Relaxed structures from a DFT study of interstitial H near the interface of amorphous Al2O3 on amorphous InGaZnO4

They can include metastable forms and reference structures, such as a clean host or a free molecule. Learned potentials proposed many of the starting structures, and made any amorphous part.

A periodic cell (Al52Ga20HIn20O158Zn20, charge -1), relaxed in r2SCAN:
271
Lattice="11 0 0 0 11 0 0 0 25.6374" pbc="T T T"
O 7.594 9.49 0.197
O 0.303 9.925 0.225
Ga 8.298 3.775 0.323
In 2.573 3.956 0.494
O 5.706 7.184 0.637
Zn 7.01 0.269 0.722
Zn 3.578 0.547 0.703
Ga 5.696 5.3 1.08
O 8.962 5.356 1.088
In 3.577 7.517 1.092
O 1.394 7.728 1.128
In 9.427 9.098 1.055
O 5.862 3.233 1.165
In 10.95 6.156 1.192
O 3.842 5.391 1.297
O 3.089 2.218 1.633
O 9.088 2.682 1.599
O 3.351 9.805 1.575
O 0.408 0.977 1.736
Zn 10.993 2.902 1.659
Zn 1.473 9.646 1.857
O 0.942 4.486 2.175
O 5.819 0.308 2.331
O 8.779 10.642 2.411
O 9.649 7.561 2.539
Ga 5.793 2.136 2.58
O 6.386 5.548 2.857
Zn 8.44 5.839 2.97
Ga 10.356 0.311 3.083
O 4.266 7.693 3.099
Ga 2.826 2.044 3.432
Zn 8.85 2.891 3.511
O 0.392 9.743 3.5
In 4.268 9.88 3.486
O 1.046 6.739 3.713
O 7.154 2.11 3.829
O 4.577 2.704 3.885
Zn 4.968 4.715 3.981
Ga 1.325 4.891 3.978
Ga 10.724 7.999 4
O 2.892 0.364 4.106
In 7.361 10.932 4.121
O 9.366 4.568 4.245
Zn 2.86 7.147 4.33
In 6.016 7.318 4.304
O 1.609 3.018 4.352
O 6.032 9.378 4.416
O 10.091 1.486 4.468
O 3.187 5.207 4.582
O 7.924 6.89 4.989
Zn 1.607 10.232 5.045
O 2.97 8.875 5.165
O 8.761 10.065 5.439
Ga 5.68 2.436 5.5
O 6.142 4.243 5.54
Zn 0.1 2.973 5.651
O 10.653 8.149 5.807
O 6.451 0.846 5.892
O 0.826 4.92 5.899
In 8.277 4.981 5.964
O 5.027 6.854 6.141
In 2.767 4.099 6.416
In 9.754 0.552 6.466
O 4.101 2.367 6.607
In 8.623 8.254 6.587
O 0.82 10.772 6.746
Zn 0.248 6.529 6.76
O 9.694 2.653 7.014
In 3.859 8.322 6.993
Zn 2.676 0.958 7.178
O 1.472 2.551 7.189
Zn 5.647 5.423 7.353
O 9.368 6.314 7.394
O 4.049 10.451 7.453
O 1.733 7.659 7.623
In 6.27 10.85 7.676
O 7.393 4.434 7.802
O 6.961 8.848 7.788
Ga 0.768 9.263 7.847
O 8.365 0.433 8.095
O 3.984 4.557 8.09
In 8.061 2.562 8.504
Ga 4.414 2.742 8.521
O 6.041 1.863 8.627
O 10.069 9.039 8.6
In 0.2 3.045 8.782
Zn 8.506 5.523 9.02
O 4.141 8.303 9.132
O 3.248 1.322 9.284
O 5.919 6.137 9.256
O 1.883 9.753 9.352
Ga 3.79 10.198 9.351
O 10.807 1.162 9.622
Zn 2.215 7.561 9.588
O 9.418 3.828 9.653
In 6.308 8.166 9.665
In 9.231 10.873 9.942
O 1.698 3.812 10.043
O 5.584 10.421 9.951
Zn 1.451 0.427 10.146
Ga 9.97 7.889 10.108
Ga 4.654 5.273 10.24
O 8.3 7.061 10.242
O 4.589 3.412 10.388
O 0.46 6.881 10.354
Zn 6.057 1.344 10.567
O 8.007 1.516 10.59
O 3.123 6.3 10.811
Ga 2.933 2.733 10.969
O 9.805 9.356 11.295
In 1.188 5.263 11.52
O 2.101 1.279 11.715
In 9.185 2.846 11.676
O 3.37 9.328 11.798
Zn 7.515 6.242 11.934
O 5.39 5.892 11.974
Ga 4.201 7.48 11.95
O 5.882 8.44 11.996
Zn 5.07 10.302 12.246
O 5.16 1.222 12.262
O 10.893 3.76 12.272
O 8.064 4.491 12.391
O 2.958 3.879 12.588
O 10.102 1.122 12.822
Ga 0.912 1.204 13.086
Ga 9.806 8.865 13.065
O 8.301 7.696 13.22
H 2.47 3.408 13.302
Ga 2.31 9.118 13.317
Zn 4.437 4.907 13.396
O 0.581 8.228 13.381
O 3.282 7.343 13.517
Ga 5.912 2 13.704
O 0.892 5.519 13.656
O 7.763 2.162 13.828
Ga 6.694 8.419 13.762
Al 0.07 4.008 14.049
O 1.499 10.709 13.965
O 5.863 3.802 14.054
Al 7.741 4.029 14.056
O 6.294 10.184 14.059
O 1.161 2.596 14.248
Al 0.747 6.943 14.599
O 9.508 9.878 14.556
In 9.265 0.999 14.78
O 9.458 3.877 14.824
O 7.455 5.546 15.047
O 3.148 9.23 15.104
O 5.762 7.596 15.243
O 4.143 5.681 15.327
Al 3.683 7.507 15.328
O 5.32 1.42 15.406
O 10.252 7.166 15.505
Al 1.967 10.401 15.694
Al 6.195 10.9 15.665
O 3.094 3.396 15.839
O 2.008 6.791 15.782
Al 5.834 5.681 15.855
Al 8.699 6.431 15.985
Al 9.875 8.905 15.986
Al 1.42 2.514 16.062
O 0.684 4.255 16.092
Al 2.473 5.051 16.085
O 7.84 0.257 16.24
O 2.244 0.987 16.312
O 10.555 1.88 16.345
Al 4.615 2.746 16.426
O 8.256 8.174 16.366
O 0.471 9.619 16.399
Al 9.837 3.56 16.642
O 5.753 4.088 16.805
O 5.56 9.724 16.802
Al 6.569 8.2 16.935
O 8.094 2.786 17.209
O 8.946 5.131 17.188
O 3.983 7.647 17.298
O 6.644 6.376 17.393
Al 7.305 4.305 17.621
O 2.736 10.14 17.685
Al 7.916 1.135 17.773
Al 4.21 9.294 17.845
O 4.294 1.922 17.943
O 2.546 5.197 17.86
O 1.538 2.568 18.064
Al 0.983 9.562 18.119
Al 2.637 1.04 18.153
Al 2.755 6.865 18.335
O 10.321 3.488 18.486
O 6.501 0.531 18.647
Al 1.171 4.3 18.633
O 1.392 7.925 18.58
O 10.222 9.084 18.64
O 9.353 0.809 18.749
Al 10.911 1.792 18.705
O 6.8 8.502 18.713
O 0.893 0.205 18.843
O 0.126 5.73 18.884
Al 7.228 6.78 19.147
Al 9.471 5.025 19.225
O 7.499 4.707 19.334
Al 10.709 7.42 19.301
O 8.96 6.809 19.357
Al 5.126 1.497 19.481
O 4.574 9.328 19.626
Al 9.495 10.307 19.684
Al 6.402 9.958 19.795
O 3.338 0.864 19.898
O 3.483 6.731 19.949
O 1.89 4.241 20.343
O 5.971 6.372 20.338
O 0.467 1.918 20.475
O 6.004 2.783 20.454
O 8.003 10.201 20.528
Al 1.005 0.196 20.74
Al 4.869 7.747 20.748
Al 6.173 4.607 20.782
O 2.073 9.74 20.844
O 5.572 0.334 20.877
O 9.803 4.68 20.953
O 0.126 7.455 21.023
Al 3.773 10.443 20.963
Al 2.972 5.467 21.058
O 10.458 10.399 21.11
O 6.234 8.761 21.444
Al 1.325 3.007 21.494
O 4.398 4.558 21.618
Al 6.611 1.64 21.829
Al 0.084 5.769 21.837
Al 1.679 8.167 21.786
O 3.641 8.266 22.003
Al 7.603 9.613 22.149
O 1.862 6.28 22.164
O 8.278 2.332 22.252
O 7.202 4.854 22.292
Al 8.879 4.19 22.395
O 1.04 0.466 22.546
O 2.722 2.456 22.495
O 0.484 3.995 22.656
O 3.887 10.929 22.769
Al 4.167 3.374 22.92
Al 10.628 10.251 22.894
O 6.984 0.093 23.006
O 9.077 9.079 22.992
O 5.629 2.401 23.125
O 9.793 5.94 23.089
Al 2.502 0.864 23.325
O 0.784 8.859 23.276
O 5.035 6.43 23.551
Al 4.16 7.901 23.636
Al 6.59 5.76 23.703
Al 9.29 7.463 23.77
Al 5.362 10.823 23.768
Al 8.73 1.74 23.882
O 10.02 0.544 24.184
O 9.328 3.551 24.192
O 7.586 7.169 24.182
O 5.376 9.112 24.244
Al 0.108 3.954 24.346
O 4.072 3.484 24.68
O 2.84 8.035 24.758
O 2.174 0.56 24.982
Al 5.727 2.643 25.025
Al 1.059 8.396 25.02
O 6.703 4.608 25.081
O 5.21 0.819 25.232
O 7.52 1.956 25.177
O 0.994 5.176 25.218
O 10.279 7.673 25.226
Al 6.577 8.227 25.208
O 0.594 2.592 25.346
Al 0.468 0.758 25.518

A periodic cell (Al52Ga20HIn20O158Zn20, charge -1), relaxed in r2SCAN:
271
Lattice="11 0 0 0 11 0 0 0 25.6374" pbc="T T T"
O 7.585 9.47 0.223
O 0.301 9.906 0.23
Ga 8.312 3.749 0.313
In 2.577 3.937 0.486
Zn 6.954 0.245 0.668
Zn 3.575 0.532 0.691
O 5.725 7.174 0.672
In 9.427 9.079 1.048
Ga 5.699 5.285 1.084
O 8.97 5.321 1.114
In 3.59 7.5 1.077
O 1.399 7.706 1.136
O 5.843 3.215 1.174
In 10.954 6.133 1.19
O 3.843 5.376 1.3
O 3.087 2.199 1.64
O 9.098 2.652 1.597
Zn 10.999 2.877 1.634
O 3.362 9.789 1.578
O 0.421 0.956 1.734
Zn 1.485 9.633 1.839
O 0.937 4.451 2.185
O 5.823 0.269 2.329
O 8.817 10.588 2.449
O 9.652 7.536 2.54
Ga 5.817 2.099 2.573
O 6.394 5.527 2.87
Zn 8.451 5.804 2.983
Ga 10.388 0.285 3.087
O 4.301 7.674 3.086
Ga 2.849 2.01 3.435
Zn 8.871 2.862 3.503
O 0.418 9.712 3.494
In 4.286 9.853 3.478
O 1.057 6.699 3.696
O 7.192 2.05 3.796
O 4.606 2.65 3.891
Zn 5 4.664 3.993
Ga 1.34 4.853 3.974
Ga 10.747 7.969 3.976
O 2.905 0.328 4.108
In 7.394 10.895 4.111
O 9.365 4.528 4.266
Zn 2.881 7.094 4.275
In 6.036 7.293 4.295
O 1.642 2.982 4.377
O 6.048 9.357 4.428
O 10.122 1.452 4.478
O 3.208 5.163 4.549
O 7.935 6.852 4.99
Zn 1.624 10.182 5.04
O 2.966 8.813 5.119
Ga 5.69 2.387 5.523
O 6.186 4.18 5.525
O 8.778 10.037 5.462
Zn 0.108 2.95 5.673
O 10.655 8.098 5.774
O 6.564 0.848 5.905
O 0.847 4.893 5.888
In 8.28 4.943 5.98
O 5.047 6.803 6.114
In 2.779 4.01 6.37
In 9.766 0.534 6.475
O 4.118 2.286 6.589
In 8.668 8.207 6.591
O 0.818 10.731 6.716
Zn 0.283 6.51 6.752
In 3.867 8.271 6.942
O 9.678 2.626 7
Zn 2.709 0.919 7.146
O 1.461 2.51 7.191
O 4.104 10.383 7.292
Zn 5.638 5.401 7.401
O 9.403 6.264 7.387
O 1.736 7.661 7.603
In 6.353 10.783 7.635
O 7.401 4.427 7.808
O 7.024 8.759 7.763
Ga 0.803 9.274 7.883
O 3.987 4.495 7.973
O 8.437 0.383 8.12
In 8.06 2.53 8.511
O 6.07 1.847 8.626
Ga 4.428 2.718 8.559
O 10.109 9.014 8.608
In 0.234 3.035 8.836
Zn 8.51 5.502 9.045
O 4.177 8.314 9.044
O 3.332 1.156 9.153
Ga 3.879 10.206 9.206
O 5.907 6.117 9.278
O 1.94 9.753 9.325
O 10.965 1.082 9.524
O 9.41 3.781 9.633
Zn 2.248 7.608 9.586
In 6.311 8.151 9.677
O 5.728 10.352 9.701
O 1.716 3.85 10.017
In 9.371 10.89 9.969
Zn 1.645 0.487 10.141
Ga 9.989 7.867 10.133
O 8.322 7.05 10.225
O 4.53 3.467 10.331
Ga 4.701 5.316 10.396
O 0.492 6.886 10.356
Zn 6.158 1.093 10.56
O 8.082 1.457 10.555
O 3.202 6.45 10.794
Ga 2.935 2.974 11.185
O 9.793 9.347 11.289
In 1.263 5.322 11.596
In 9.12 2.836 11.727
O 2.229 1.345 11.75
O 3.277 9.436 11.844
O 5.918 8.413 11.865
Zn 7.463 6.314 12.019
Ga 4.233 7.604 11.98
O 5.23 1.429 12.136
O 5.416 5.903 12.057
O 10.927 3.686 12.155
O 8.117 4.559 12.403
O 2.863 4.203 12.519
Zn 3.947 0.079 12.727
O 10.113 1.122 12.756
Ga 0.924 1.27 13.079
Ga 9.763 8.895 13.09
O 8.242 7.783 13.206
Ga 2.192 9.05 13.335
Zn 4.373 4.862 13.439
O 0.494 8.171 13.395
O 3.254 7.366 13.492
Ga 5.938 1.99 13.709
O 0.653 5.537 13.679
Ga 6.622 8.595 13.661
O 7.808 2.198 13.751
Al 10.991 3.956 13.906
O 1.315 10.678 13.907
O 5.881 3.82 14.06
Al 7.739 4.07 14.062
O 6.422 10.319 14.099
H 3.72 0.605 14.161
O 1.002 2.584 14.338
O 9.504 9.921 14.563
Al 0.633 6.921 14.673
In 9.288 1.032 14.781
O 9.467 3.86 14.837
O 7.466 5.588 15.043
O 2.977 9.186 15.128
O 5.719 7.662 15.189
O 4.134 5.704 15.339
Al 3.644 7.515 15.315
O 5.507 1.529 15.497
O 10.193 7.223 15.613
Al 1.868 10.45 15.617
Al 6.266 10.95 15.706
Al 5.833 5.715 15.82
O 1.976 6.745 15.754
O 3.083 3.386 15.862
Al 9.813 8.981 16.034
Al 1.391 2.523 16.109
Al 2.495 5.044 16.115
Al 8.623 6.499 16.072
O 7.92 0.253 16.298
O 2.196 0.981 16.326
O 10.52 1.878 16.418
Al 4.63 2.778 16.443
O 0.705 4.257 16.37
O 8.198 8.258 16.385
O 0.424 9.682 16.416
Al 9.837 3.574 16.67
O 5.732 4.149 16.82
O 5.526 9.785 16.798
Al 6.506 8.25 16.9
O 8.07 2.801 17.223
O 8.921 5.14 17.204
O 6.664 6.43 17.349
O 3.971 7.688 17.291
Al 7.287 4.311 17.624
Al 7.93 1.159 17.804
O 2.726 10.177 17.761
O 4.284 1.936 17.95
O 2.6 5.226 17.885
Al 4.194 9.334 17.852
O 1.531 2.543 18.119
Al 0.978 9.589 18.114
Al 2.628 1.045 18.165
Al 2.754 6.897 18.336
O 10.284 3.491 18.528
Al 1.128 4.328 18.495
O 1.379 7.946 18.569
O 10.198 9.095 18.63
O 6.498 0.552 18.663
Al 10.897 1.804 18.739
O 6.744 8.526 18.705
O 9.332 0.84 18.819
O 0.851 0.199 18.892
O 0.1 5.755 18.855
Al 7.204 6.815 19.128
Al 9.455 5.044 19.215
O 7.463 4.735 19.332
Al 10.694 7.436 19.281
O 8.935 6.832 19.35
Al 5.116 1.518 19.483
O 4.566 9.358 19.648
Al 9.494 10.312 19.692
Al 6.393 9.985 19.787
O 3.339 0.894 19.922
O 3.467 6.774 19.957
O 1.849 4.276 20.307
O 5.958 6.401 20.34
O 0.44 1.909 20.522
O 5.991 2.807 20.463
O 7.996 10.176 20.528
Al 4.856 7.775 20.746
Al 0.977 0.192 20.766
Al 6.164 4.634 20.77
O 5.581 0.357 20.895
O 9.778 4.707 20.95
O 2.07 9.75 20.875
Al 2.947 5.476 21.023
O 0.12 7.458 21.01
Al 3.761 10.469 20.96
O 10.438 10.377 21.137
Al 1.324 3.038 21.457
O 6.21 8.773 21.486
O 4.378 4.581 21.618
Al 6.602 1.663 21.819
Al 0.078 5.77 21.813
Al 1.676 8.158 21.779
O 3.631 8.251 22.022
Al 7.6 9.613 22.149
O 1.852 6.277 22.162
O 8.271 2.339 22.254
O 7.193 4.857 22.299
Al 8.875 4.192 22.387
O 2.703 2.462 22.492
O 1.019 0.435 22.586
O 0.469 3.992 22.644
O 3.881 10.935 22.774
Al 4.152 3.382 22.905
Al 10.617 10.225 22.908
O 7.001 0.102 23.027
O 9.062 9.069 23.018
O 5.622 2.412 23.128
O 9.804 5.929 23.101
Al 2.49 0.868 23.321
O 0.765 8.824 23.288
O 5.036 6.425 23.628
Al 4.158 7.896 23.641
Al 6.591 5.748 23.714
Al 5.362 10.816 23.749
Al 9.292 7.45 23.772
Al 8.708 1.714 23.873
O 10 0.526 24.21
O 9.323 3.538 24.205
O 7.594 7.148 24.206
Al 0.106 3.945 24.331
O 5.37 9.112 24.267
O 4.064 3.477 24.677
O 2.841 8.032 24.772
O 2.174 0.551 24.985
Al 5.72 2.646 25.018
Al 1.057 8.373 25.02
O 6.705 4.594 25.1
O 5.208 0.81 25.227
O 7.51 1.951 25.184
O 0.995 5.155 25.228
O 10.272 7.651 25.245
Al 6.572 8.207 25.21
O 0.598 2.581 25.339
Al 0.461 0.743 25.501

A periodic cell (Al52Ga20HIn20O158Zn20, net moment 1 μB), relaxed in r2SCAN:
271
Lattice="11 0 0 0 11 0 0 0 25.6374" pbc="T T T"
O 7.586 9.482 0.227
O 0.291 9.918 0.247
Ga 8.308 3.757 0.322
In 2.58 3.95 0.499
Zn 6.953 0.253 0.684
Zn 3.562 0.541 0.687
O 5.719 7.188 0.669
Ga 5.701 5.3 1.086
O 8.975 5.333 1.106
In 3.587 7.513 1.084
O 1.4 7.72 1.139
In 9.422 9.089 1.06
O 5.856 3.227 1.182
In 10.957 6.145 1.179
O 3.846 5.387 1.318
O 3.09 2.204 1.645
O 9.093 2.666 1.615
Zn 10.997 2.892 1.648
O 3.356 9.808 1.594
O 0.416 0.97 1.748
Zn 1.479 9.642 1.849
O 0.938 4.471 2.188
O 5.831 0.284 2.351
O 9.652 7.544 2.544
O 8.807 10.598 2.47
Ga 5.812 2.115 2.582
O 6.399 5.55 2.875
Zn 8.454 5.814 2.968
Ga 10.38 0.3 3.099
O 4.304 7.694 3.095
Ga 2.849 2.023 3.442
Zn 8.864 2.876 3.518
O 0.412 9.726 3.503
In 4.286 9.875 3.49
O 1.06 6.715 3.712
O 7.175 2.082 3.827
O 4.603 2.677 3.896
Zn 4.994 4.689 3.986
Ga 1.343 4.87 3.98
Ga 10.743 7.98 3.981
O 2.913 0.353 4.148
In 7.389 10.916 4.136
O 9.36 4.55 4.268
Zn 2.881 7.116 4.281
In 6.039 7.316 4.301
O 1.637 3.002 4.368
O 10.114 1.465 4.496
O 6.04 9.381 4.458
O 3.21 5.183 4.572
O 7.934 6.889 5.01
Zn 1.615 10.19 5.043
O 2.967 8.831 5.134
Ga 5.71 2.416 5.516
O 6.176 4.222 5.54
O 8.775 10.062 5.489
Zn 0.124 2.953 5.667
O 10.658 8.121 5.781
O 6.577 0.881 5.94
O 0.852 4.906 5.903
In 8.282 4.982 5.975
O 5.055 6.819 6.128
In 2.792 4.046 6.392
In 9.773 0.547 6.502
O 4.136 2.327 6.596
In 8.67 8.236 6.603
Zn 0.286 6.529 6.747
O 0.831 10.747 6.731
In 3.877 8.288 6.946
O 9.712 2.636 7.028
Zn 2.731 0.928 7.111
O 1.488 2.525 7.182
O 4.135 10.393 7.314
Zn 5.647 5.388 7.376
O 9.404 6.296 7.397
O 1.741 7.676 7.613
In 6.347 10.815 7.67
O 7.424 4.432 7.805
O 7.029 8.802 7.794
Ga 0.807 9.288 7.894
O 3.994 4.508 8.041
O 8.425 0.412 8.148
In 8.079 2.555 8.521
O 6.067 1.879 8.648
Ga 4.401 2.71 8.567
O 10.106 9.042 8.613
In 0.236 3.048 8.802
Zn 8.532 5.515 9.037
O 3.319 1.163 9.121
O 4.187 8.32 9.054
Ga 3.867 10.215 9.225
O 5.921 6.109 9.264
O 1.943 9.757 9.348
O 10.942 1.103 9.508
Zn 2.243 7.596 9.582
O 9.435 3.812 9.653
In 6.301 8.142 9.658
O 5.696 10.381 9.802
O 1.679 3.905 10.008
In 9.35 10.931 9.999
Zn 1.635 0.512 10.111
Ga 9.976 7.903 10.13
O 8.308 7.07 10.227
Ga 4.679 5.285 10.326
O 4.521 3.418 10.39
O 0.473 6.919 10.369
Zn 6.118 1.251 10.549
O 8.066 1.516 10.579
O 3.192 6.407 10.762
Ga 2.861 3.013 11.192
O 9.759 9.369 11.298
In 1.174 5.328 11.598
O 2.159 1.403 11.691
In 9.184 2.85 11.733
O 3.393 9.363 11.817
O 5.433 5.923 12.004
Zn 7.524 6.28 11.971
Ga 4.226 7.509 11.964
O 5.904 8.477 11.958
O 5.251 1.198 12.226
O 10.961 3.663 12.266
O 8.126 4.541 12.397
Zn 5.017 10.315 12.394
O 2.824 4.254 12.531
O 10.107 1.062 12.755
Ga 0.927 1.263 13.039
Ga 9.802 8.945 13.101
O 8.311 7.75 13.211
Ga 2.298 9.12 13.315
Zn 4.352 4.909 13.424
O 0.553 8.281 13.41
O 3.271 7.358 13.503
O 0.57 5.616 13.64
Ga 5.882 2.064 13.69
H 3.606 2.466 13.678
O 7.755 2.185 13.754
Ga 6.7 8.432 13.77
O 1.538 10.753 13.903
O 5.881 3.874 14.033
Al 0.069 3.99 14.06
Al 7.758 4.059 14.055
O 6.257 10.182 14.07
O 1.005 2.51 14.341
Al 0.653 6.989 14.645
O 9.495 9.944 14.592
In 9.294 1.083 14.776
O 9.443 3.776 14.839
O 7.491 5.584 15.037
O 3.125 9.239 15.102
O 5.746 7.602 15.22
O 4.132 5.699 15.345
Al 3.657 7.513 15.323
O 5.343 1.457 15.401
O 10.217 7.249 15.616
Al 1.956 10.445 15.644
O 1.984 6.783 15.738
Al 6.201 10.93 15.67
Al 5.841 5.68 15.811
O 3.081 3.406 15.856
Al 1.413 2.52 16.092
O 0.674 4.27 16.082
Al 2.459 5.058 16.089
Al 8.655 6.499 16.057
Al 9.837 8.989 16.061
O 7.842 0.307 16.227
O 2.26 1 16.318
Al 4.608 2.762 16.432
O 8.194 8.255 16.361
O 0.478 9.675 16.376
O 10.545 1.873 16.478
Al 9.83 3.574 16.668
O 5.755 4.104 16.784
O 5.542 9.752 16.796
Al 6.52 8.217 16.933
O 8.084 2.808 17.242
O 8.943 5.146 17.195
O 3.971 7.668 17.296
O 6.665 6.39 17.363
Al 7.293 4.326 17.625
O 2.742 10.167 17.714
Al 7.907 1.152 17.78
O 4.302 1.939 17.947
O 2.527 5.22 17.861
Al 4.203 9.315 17.854
O 1.548 2.586 18.07
Al 0.996 9.59 18.088
Al 2.642 1.056 18.157
Al 2.745 6.883 18.341
O 10.326 3.518 18.504
Al 10.892 1.794 18.646
Al 1.163 4.311 18.648
O 1.383 7.953 18.568
O 10.197 9.102 18.569
O 6.493 0.536 18.653
O 6.75 8.502 18.716
O 0.878 0.213 18.839
O 9.328 0.819 18.767
O 0.128 5.753 18.901
Al 7.213 6.789 19.147
Al 9.467 5.05 19.219
O 7.479 4.742 19.336
O 8.951 6.838 19.334
Al 10.704 7.445 19.281
Al 5.127 1.516 19.485
O 4.562 9.349 19.641
Al 9.487 10.307 19.666
Al 6.391 9.971 19.796
O 3.341 0.894 19.906
O 3.469 6.745 19.954
O 1.887 4.249 20.353
O 5.96 6.391 20.352
O 0.453 1.925 20.457
O 6.001 2.805 20.465
O 8 10.176 20.52
Al 0.983 0.209 20.727
Al 4.855 7.767 20.749
Al 6.167 4.627 20.791
O 5.577 0.354 20.889
O 2.072 9.762 20.86
O 9.78 4.713 20.951
O 0.114 7.484 21.012
Al 3.764 10.474 20.958
Al 2.96 5.48 21.066
O 10.451 10.38 21.096
Al 1.308 3.005 21.486
O 6.21 8.777 21.471
O 4.389 4.578 21.642
Al 6.608 1.66 21.829
Al 0.066 5.788 21.819
Al 1.671 8.178 21.781
O 3.625 8.248 22.016
Al 7.599 9.617 22.147
O 1.836 6.286 22.165
O 8.276 2.343 22.261
O 7.199 4.859 22.308
Al 8.882 4.197 22.398
O 1.01 0.478 22.545
O 2.704 2.463 22.509
O 0.447 3.982 22.648
O 3.877 10.935 22.771
Al 4.155 3.376 22.924
Al 10.618 10.248 22.883
O 6.994 0.103 23.018
O 9.069 9.082 23.003
O 5.622 2.404 23.136
O 9.797 5.944 23.1
Al 2.481 0.862 23.317
O 0.776 8.863 23.285
O 5.036 6.439 23.617
Al 4.156 7.909 23.643
Al 6.591 5.76 23.718
Al 9.29 7.466 23.773
Al 5.358 10.829 23.753
Al 8.716 1.728 23.883
O 10.009 0.536 24.2
O 9.323 3.547 24.216
O 7.591 7.166 24.203
Al 0.108 3.944 24.342
O 5.37 9.123 24.262
O 4.07 3.482 24.692
O 2.839 8.048 24.773
O 2.159 0.541 24.978
Al 5.723 2.649 25.029
Al 1.056 8.398 25.022
O 6.705 4.608 25.105
O 5.206 0.815 25.238
O 7.513 1.955 25.19
O 1.003 5.159 25.225
O 10.277 7.668 25.24
Al 6.57 8.222 25.212
O 0.596 2.584 25.353
Al 0.454 0.75 25.514
